Relaxed structures: Cmc21 BaMgF4(010) on P42/mnm SnO2(100)

2 cells of BaMgF4(010) on 3 of SnO2(100), with [001] along [01-1]; the film is strained by +0.7% and −4.2% in the plane and +1.5% along its normal. The learned potential PET-MAD placed the film on the substrate, for up to three pairs of terminations. DFT then relaxed up to 6 Å on each side of the interface, with the rest of the substrate held and the rest of the film rigid, and the same atoms of each slab alone.

The strained slab of Cmc21 BaMgF4(010) alone (12 Ba, 48 F and 12 Mg atoms), relaxed in r2SCAN+rVV10:
72
Lattice="3.2048 4.7519 0 -6.4097 4.7519 0 0 0 33.6" pbc="T T F"
F -3.001 2.488 6.769
F -6.206 4.864 6.769
F -1.451 4.879 7.071
F -4.656 7.255 7.071
Ba 0.993 4.893 7.641
Ba -2.212 7.269 7.641
Mg -2.277 3.576 8.194
Mg -5.482 5.952 8.194
F -0.682 2.383 8.381
F -3.887 4.759 8.381
F -0.001 6.939 9.322
F -3.206 9.315 9.322
F -1.632 4.532 9.823
F -4.837 6.908 9.823
F 0.904 4.734 10.693
F -2.3 7.11 10.693
Mg -0.681 5.94 10.836
Mg -3.886 8.316 10.836
Ba -0.604 2.52 11.643
Ba -3.808 4.896 11.643
F -3.09 2.436 12.042
F -6.295 4.812 12.042
F -1.326 4.979 12.403
F -4.531 7.355 12.403
F -1.324 1.415 13.965
F -4.529 3.791 13.965
F 0.115 3.626 14.327
F -3.09 6.002 14.327
Ba -0.598 6.094 14.69
Ba -3.803 8.47 14.69
Mg -0.687 2.376 15.541
Mg -3.892 4.752 15.541
F -2.307 3.546 15.657
F -5.512 5.922 15.657
F 1.539 5.683 16.476
F -1.666 8.059 16.476
F -0.063 3.307 17.12
F -3.268 5.683 17.12
F -0.705 5.923 17.941
F -3.91 8.299 17.941
Mg 0.914 4.753 18.056
Mg -2.291 7.129 18.056
Ba -2.202 3.717 18.905
Ba -5.406 6.093 18.905
F -1.488 1.248 19.271
F -4.693 3.624 19.271
F 0.277 3.791 19.632
F -2.928 6.167 19.632
F -2.926 2.603 21.194
F -6.131 4.979 21.194
F -1.488 4.814 21.555
F -4.693 7.189 21.555
Ba 1.004 4.906 21.919
Ba -2.201 7.282 21.919
Mg -2.282 3.564 22.765
Mg -5.487 5.94 22.765
F -0.697 2.357 22.899
F -3.902 4.733 22.899
F -0.036 6.904 23.765
F -3.241 9.28 23.765
F -1.611 4.554 24.287
F -4.816 6.93 24.287
F 0.917 4.756 25.22
F -2.288 7.132 25.22
Mg -0.672 5.956 25.395
Mg -3.877 8.332 25.395
Ba -0.608 2.524 25.966
Ba -3.813 4.9 25.966
F -3.054 2.506 26.522
F -6.258 4.882 26.522
F -1.391 4.875 26.836
F -4.596 7.251 26.836
